Relaxed structures: Cmcm YSi(111) on Pnma Pt2Ge3(100)

4 cells of YSi(111) on 6 of Pt2Ge3(100), with [11-2] along [010]; the film is strained by +2.0% and +0.0% in the plane and −0.2% along its normal. The learned potential PET-MAD placed the film on the substrate, for up to three pairs of terminations. DFT then relaxed up to 6 Å on each side of the interface, with the rest of the substrate held and the rest of the film rigid, and the same atoms of each slab alone.

The interface (72 Ge, 48 Pt, 40 Si and 40 Y atoms), relaxed in r2SCAN+rVV10:
200
Lattice="6.8681 0 0 0 18.6136 0 0 0 43.2" pbc="T T F"
Ge 2.581 0.494 7.305
Ge 6.015 0.494 7.305
Ge 2.581 6.699 7.305
Ge 6.015 6.699 7.305
Ge 2.581 12.903 7.305
Ge 6.015 12.903 7.305
Ge 0.863 3.519 7.964
Ge 4.297 3.519 7.964
Ge 0.863 9.724 7.964
Ge 4.297 9.724 7.964
Ge 0.863 15.928 7.964
Ge 4.297 15.928 7.964
Pt 0.864 1.177 9.059
Pt 4.298 1.177 9.059
Pt 0.864 7.381 9.059
Pt 4.298 7.381 9.059
Pt 0.864 13.586 9.059
Pt 4.298 13.586 9.059
Pt 2.581 4.952 9.186
Pt 6.015 4.952 9.186
Pt 2.581 11.157 9.186
Pt 6.015 11.157 9.186
Pt 2.581 17.362 9.186
Pt 6.015 17.362 9.186
Ge 2.579 2.698 10.248
Ge 6.013 2.698 10.248
Ge 2.579 8.902 10.248
Ge 6.013 8.902 10.248
Ge 2.579 15.107 10.248
Ge 6.013 15.107 10.248
Ge 0.864 5.645 10.947
Ge 4.298 5.645 10.947
Ge 0.864 11.85 10.947
Ge 4.298 11.85 10.947
Ge 0.864 18.054 10.947
Ge 4.298 18.054 10.947
Pt 0.858 1.806 11.933
Pt 4.292 1.806 11.933
Pt 0.858 8.011 11.933
Pt 4.292 8.011 11.933
Pt 0.858 14.216 11.933
Pt 4.292 14.216 11.933
Ge 0.858 4.088 12.916
Ge 4.293 4.088 12.916
Ge 0.858 10.292 12.916
Ge 4.293 10.292 12.916
Ge 0.858 16.497 12.916
Ge 4.293 16.497 12.916
Ge 2.576 0.985 13.521
Ge 6.01 0.985 13.521
Ge 2.576 7.19 13.521
Ge 6.01 7.19 13.521
Ge 2.576 13.394 13.521
Ge 6.01 13.394 13.521
Pt 2.576 4.912 14.521
Pt 6.01 4.912 14.521
Pt 2.576 11.116 14.521
Pt 6.01 11.116 14.521
Pt 2.576 17.321 14.521
Pt 6.01 17.321 14.521
Ge 2.576 2.555 15.475
Ge 6.01 2.555 15.475
Ge 2.576 8.759 15.475
Ge 6.01 8.759 15.475
Ge 2.576 14.964 15.475
Ge 6.01 14.964 15.475
Ge 0.858 5.824 16.154
Ge 4.293 5.824 16.154
Ge 0.858 12.028 16.154
Ge 4.293 12.028 16.154
Ge 0.858 18.233 16.154
Ge 4.293 18.233 16.154
Pt 0.858 1.886 17.201
Pt 4.293 1.886 17.201
Pt 0.858 8.091 17.201
Pt 4.293 8.091 17.201
Pt 0.858 14.295 17.201
Pt 4.293 14.295 17.201
Pt 5.943 4.28 17.404
Pt 2.605 4.358 17.376
Pt 2.616 10.486 17.423
Pt 6.047 10.55 17.38
Pt 2.583 16.715 17.404
Pt 5.982 16.733 17.482
Ge 5.974 6.567 18.321
Ge 2.568 0.381 18.405
Ge 2.618 12.764 18.371
Ge 2.53 6.67 18.547
Ge 5.988 0.434 18.609
Ge 6.033 12.825 18.561
Ge 0.883 3.55 19.007
Ge 0.855 9.808 19.101
Ge 4.364 9.872 19.098
Ge 0.884 15.997 19.14
Ge 4.228 3.706 19.151
Ge 4.248 16.026 19.188
Pt 0.523 7.492 20.107
Pt 4.418 7.492 20.079
Pt 1.101 13.542 20.134
Pt 0.998 1.228 20.184
Pt 4.01 1.443 20.241
Pt 4.153 13.637 20.223
Ge 0.766 5.178 20.743
Ge 4.149 17.788 21.006
Ge 1.201 11.191 21.147
Ge 4.696 11.352 21.106
Ge 4.323 5.175 21.179
Ge 0.941 17.449 21.18
Ge 6.008 2.175 21.529
Ge 6.083 14.361 21.575
Ge 2.503 7.383 21.65
Ge 5.777 8.296 21.934
Ge 2.271 2.407 21.959
Ge 2.485 13.923 22.106
Pt 3.182 9.724 22.208
Pt 5.769 16.701 22.403
Pt 6.263 4.413 22.524
Pt 2.293 4.965 22.611
Pt 2.927 16.33 22.557
Pt 6.374 10.566 22.837
Y 0.825 7.69 24.049
Si 1.793 10.508 23.956
Y 4.188 12.336 24.018
Si 2.001 1.136 24.118
Y 4.232 3.067 24.133
Si 5.402 15.042 24.084
Si 5.483 5.874 24.187
Y 0.883 17.089 24.27
Y 0.855 13.289 24.62
Y 4.3 8.625 24.711
Y 4.302 17.945 24.715
Si 6.57 1.183 24.933
Y 0.834 3.93 24.915
Si 3.135 5.814 24.86
Si 3.154 15.209 24.964
Si 6.478 10.604 25.179
Si 6.688 8.766 26.744
Si 3.257 13.4 26.718
Si 3.287 4.156 26.752
Si 6.69 18.103 26.783
Y 2.075 10.703 26.882
Y 5.528 15.339 26.945
Y 2.134 1.395 26.957
Y 5.546 6.046 26.988
Y 5.604 2.35 27.528
Y 2.16 6.984 27.487
Y 2.146 16.302 27.534
Y 5.541 11.676 27.572
Si 4.4 8.887 27.698
Si 0.98 13.562 27.685
Si 4.408 18.224 27.706
Si 0.997 4.262 27.765
Si 1.129 2.515 29.497
Si 4.563 7.168 29.497
Si 1.129 11.821 29.497
Si 4.563 16.475 29.497
Y 3.397 4.427 29.681
Y 6.831 9.081 29.681
Y 3.397 13.734 29.681
Y 6.831 18.387 29.681
Y 3.446 0.724 30.276
Y 0.012 5.378 30.276
Y 3.446 10.031 30.276
Y 0.012 14.684 30.276
Si 5.715 2.635 30.458
Si 2.281 7.289 30.458
Si 5.715 11.942 30.458
Si 2.281 16.595 30.458
Si 5.895 0.919 32.238
Si 2.461 5.573 32.238
Si 5.895 10.226 32.238
Si 2.461 14.879 32.238
Y 1.274 2.84 32.425
Y 4.709 7.494 32.425
Y 1.274 12.147 32.425
Y 4.709 16.801 32.425
Y 4.769 3.788 33.005
Y 1.335 8.442 33.005
Y 4.769 13.095 33.005
Y 1.335 17.748 33.005
Si 3.605 1.036 33.18
Si 0.171 5.69 33.18
Si 3.605 10.343 33.18
Si 0.171 14.997 33.18
Y 6.057 1.223 35.135
Si 0.294 4 35.078
Y 2.623 5.876 35.135
Si 3.728 8.653 35.078
Y 6.057 10.53 35.135
Si 0.294 13.307 35.078
Y 2.623 15.183 35.135
Si 3.728 17.96 35.078
Y 2.659 2.083 35.693
Y 6.093 6.736 35.693
Y 2.659 11.389 35.693
Y 6.093 16.043 35.693
Si 4.863 3.976 35.938
Si 1.429 8.629 35.938
Si 4.863 13.283 35.938
Si 1.429 17.936 35.938

The strained slab of Cmcm YSi(111) alone (40 Si and 40 Y atoms), relaxed in r2SCAN+rVV10:
80
Lattice="6.8681 0 0 0 18.6136 0 0 0 25.6" pbc="T T F"
Si 2.003 1.216 6.825
Si 5.437 5.869 6.825
Si 2.003 10.522 6.825
Si 5.437 15.176 6.825
Y 4.242 3.118 7.069
Y 0.808 7.771 7.069
Y 4.242 12.425 7.069
Y 0.808 17.078 7.069
Y 0.838 3.996 7.64
Y 4.273 8.649 7.64
Y 0.838 13.302 7.64
Y 4.272 17.956 7.64
Si 6.594 1.194 7.68
Si 3.16 5.848 7.68
Si 6.594 10.501 7.68
Si 3.16 15.154 7.68
Si 3.29 4.151 9.594
Si 6.724 8.804 9.594
Si 3.29 13.458 9.594
Si 6.724 18.111 9.594
Y 2.13 1.401 9.748
Y 5.564 6.054 9.748
Y 2.13 10.707 9.748
Y 5.564 15.361 9.748
Y 5.623 2.35 10.334
Y 2.189 7.004 10.334
Y 5.623 11.657 10.334
Y 2.189 16.311 10.334
Si 0.999 4.275 10.531
Si 4.433 8.928 10.531
Si 0.999 13.582 10.531
Si 4.433 18.235 10.531
Si 1.16 2.537 12.319
Si 4.594 7.191 12.319
Si 1.16 11.844 12.319
Si 4.594 16.497 12.319
Y 3.428 4.45 12.503
Y 6.862 9.103 12.503
Y 3.428 13.757 12.503
Y 6.862 18.41 12.503
Y 3.477 0.747 13.098
Y 0.043 5.4 13.098
Y 3.477 10.054 13.098
Y 0.043 14.707 13.098
Si 5.746 2.658 13.28
Si 2.312 7.311 13.28
Si 5.746 11.965 13.28
Si 2.312 16.618 13.28
Si 5.926 0.942 15.06
Si 2.492 5.595 15.06
Si 5.926 10.249 15.06
Si 2.492 14.902 15.06
Y 1.305 2.863 15.247
Y 4.739 7.516 15.247
Y 1.305 12.17 15.247
Y 4.739 16.823 15.247
Y 4.8 3.811 15.826
Y 1.366 8.464 15.826
Y 4.8 13.118 15.826
Y 1.366 17.771 15.826
Si 3.636 1.059 16.002
Si 0.202 5.713 16.002
Si 3.636 10.366 16.002
Si 0.202 15.019 16.002
Si 0.325 4.023 17.9
Si 3.759 8.676 17.9
Si 0.325 13.329 17.9
Si 3.759 17.983 17.9
Y 6.087 1.245 17.956
Y 2.654 5.899 17.956
Y 6.087 10.552 17.956
Y 2.654 15.206 17.956
Y 2.69 2.105 18.515
Y 6.124 6.759 18.515
Y 2.69 11.412 18.515
Y 6.124 16.066 18.515
Si 4.894 3.999 18.76
Si 1.46 8.652 18.76
Si 4.894 13.306 18.76
Si 1.46 17.959 18.76

The interface (72 Ge, 48 Pt, 40 Si and 40 Y atoms), relaxed in r2SCAN+rVV10:
200
Lattice="6.8681 0 0 0 18.6136 0 0 0 43.2" pbc="T T F"
Pt 0.86 1.906 7.25
Pt 4.294 1.906 7.25
Pt 0.86 8.11 7.25
Pt 4.294 8.11 7.25
Pt 0.86 14.315 7.25
Pt 4.294 14.315 7.25
Ge 0.86 4.194 7.904
Ge 4.294 4.194 7.904
Ge 0.86 10.399 7.904
Ge 4.294 10.399 7.904
Ge 0.86 16.603 7.904
Ge 4.294 16.603 7.904
Ge 2.577 0.984 8.606
Ge 6.011 0.984 8.606
Ge 2.577 7.189 8.606
Ge 6.011 7.189 8.606
Ge 2.577 13.393 8.606
Ge 6.011 13.393 8.606
Pt 2.576 4.91 9.575
Pt 6.011 4.91 9.575
Pt 2.576 11.114 9.575
Pt 6.011 11.114 9.575
Pt 2.576 17.319 9.575
Pt 6.011 17.319 9.575
Ge 2.576 2.553 10.551
Ge 6.01 2.553 10.551
Ge 2.576 8.757 10.551
Ge 6.01 8.757 10.551
Ge 2.576 14.962 10.551
Ge 6.01 14.962 10.551
Ge 0.861 5.805 11.243
Ge 4.295 5.805 11.243
Ge 0.861 12.009 11.243
Ge 4.295 12.009 11.243
Ge 0.861 18.214 11.243
Ge 4.295 18.214 11.243
Pt 0.858 1.886 12.27
Pt 4.293 1.886 12.27
Pt 0.858 8.091 12.27
Pt 4.293 8.091 12.27
Pt 0.858 14.295 12.27
Pt 4.293 14.295 12.27
Pt 2.576 4.319 12.49
Pt 6.01 4.319 12.49
Pt 2.576 10.523 12.49
Pt 6.01 10.523 12.49
Pt 2.576 16.728 12.49
Pt 6.01 16.728 12.49
Ge 2.576 0.381 13.537
Ge 6.01 0.381 13.537
Ge 2.576 6.586 13.537
Ge 6.01 6.586 13.537
Ge 2.576 12.79 13.537
Ge 6.01 12.79 13.537
Ge 0.858 3.65 14.216
Ge 4.293 3.65 14.216
Ge 0.858 9.854 14.216
Ge 4.293 9.854 14.216
Ge 0.858 16.059 14.216
Ge 4.293 16.059 14.216
Pt 0.858 1.293 15.171
Pt 4.293 1.293 15.171
Pt 0.858 7.497 15.171
Pt 4.293 7.497 15.171
Pt 0.858 13.702 15.171
Pt 4.293 13.702 15.171
Ge 0.858 5.219 16.171
Ge 4.293 5.219 16.171
Ge 0.858 11.424 16.171
Ge 4.293 11.424 16.171
Ge 0.858 17.628 16.171
Ge 4.293 17.628 16.171
Ge 2.576 2.117 16.775
Ge 6.01 2.117 16.775
Ge 2.576 8.322 16.775
Ge 6.01 8.322 16.775
Ge 2.576 14.526 16.775
Ge 6.01 14.526 16.775
Pt 5.981 16.788 17.735
Pt 2.516 4.399 17.768
Pt 6.053 4.388 17.786
Pt 2.659 10.595 17.787
Pt 5.928 10.619 17.797
Pt 2.616 16.798 17.756
Ge 6.079 0.525 18.634
Ge 2.574 0.52 18.689
Ge 5.916 6.705 18.671
Ge 2.688 12.964 18.742
Ge 2.611 6.737 18.797
Ge 5.994 12.984 18.893
Ge 0.812 9.566 19.224
Ge 4.284 3.402 19.273
Ge 0.93 15.862 19.333
Ge 0.799 3.545 19.519
Ge 4.202 16 19.51
Ge 4.353 9.753 19.576
Pt 4.345 1.178 20.309
Pt 0.906 1.267 20.434
Pt 0.729 7.358 20.39
Pt 1.002 13.71 20.493
Pt 6.1 17.337 20.479
Pt 2.689 4.874 20.645
Pt 4.408 7.457 20.576
Pt 2.325 11.119 20.585
Pt 4.25 13.81 20.649
Pt 5.758 4.895 20.768
Pt 6.312 11.092 20.882
Pt 2.462 17.472 20.882
Ge 2.468 8.776 21.505
Ge 2.718 2.533 21.712
Ge 6.167 15.148 21.702
Ge 5.988 2.464 21.776
Ge 6.145 8.703 21.98
Ge 4.226 11.693 22.005
Ge 2.559 15.248 21.978
Ge 0.833 5.536 22.189
Ge 4.514 18.206 22.204
Ge 0.492 18.291 22.335
Ge 4.114 5.83 22.481
Ge 1.141 12.036 22.495
Si 3.535 2.097 24.039
Y 5.894 13.312 24.077
Si 0.199 15.94 24.09
Y 5.927 4.036 24.191
Y 2.52 17.811 24.248
Si 0.29 6.814 24.266
Y 2.601 8.552 24.313
Si 3.749 11.311 24.293
Y 2.537 14.168 24.736
Y 5.918 0.28 24.784
Y 2.548 4.902 24.757
Y 6.049 9.581 24.798
Si 1.351 2.099 25.041
Si 1.424 11.367 24.998
Si 4.823 16.04 25.025
Si 4.911 6.811 25.074
Si 1.505 0.376 26.794
Si 4.956 5.031 26.797
Si 4.961 14.333 26.796
Si 1.558 9.655 26.858
Y 3.776 2.298 26.95
Y 0.412 6.94 27.037
Y 3.831 11.606 27.024
Y 0.347 16.234 26.975
Y 0.418 12.535 27.545
Y 0.396 3.228 27.587
Y 3.867 7.892 27.584
Y 3.831 17.189 27.569
Si 6.082 0.494 27.746
Si 2.662 14.442 27.732
Si 2.687 5.133 27.761
Si 6.131 9.803 27.76
Si 2.822 3.4 29.545
Si 6.256 8.053 29.545
Si 2.822 12.707 29.545
Si 6.256 17.36 29.545
Y 1.656 0.659 29.729
Y 5.09 5.313 29.729
Y 1.656 9.966 29.729
Y 5.09 14.62 29.729
Y 5.139 1.61 30.324
Y 1.705 6.263 30.324
Y 5.139 10.917 30.324
Y 1.705 15.57 30.324
Si 0.54 3.521 30.506
Si 3.974 8.174 30.506
Si 0.54 12.828 30.506
Si 3.974 17.481 30.506
Si 0.72 1.805 32.286
Si 4.154 6.458 32.286
Si 0.72 11.112 32.286
Si 4.154 15.765 32.286
Y 2.968 3.726 32.473
Y 6.402 8.379 32.473
Y 2.968 13.033 32.473
Y 6.402 17.686 32.473
Y 3.028 0.021 33.052
Y 6.462 4.674 33.052
Y 3.028 9.327 33.052
Y 6.462 13.981 33.052
Si 5.298 1.922 33.228
Si 1.864 6.575 33.228
Si 5.298 11.229 33.228
Si 1.864 15.882 33.228
Si 5.421 0.232 35.126
Si 1.987 4.886 35.126
Si 5.421 9.539 35.126
Si 1.987 14.192 35.126
Y 0.882 2.108 35.182
Y 4.316 6.762 35.182
Y 0.882 11.415 35.182
Y 4.316 16.069 35.182
Y 4.352 2.968 35.741
Y 0.918 7.622 35.741
Y 4.352 12.275 35.741
Y 0.918 16.928 35.741
Si 3.122 0.208 35.986
Si 6.556 4.862 35.986
Si 3.122 9.515 35.986
Si 6.556 14.168 35.986
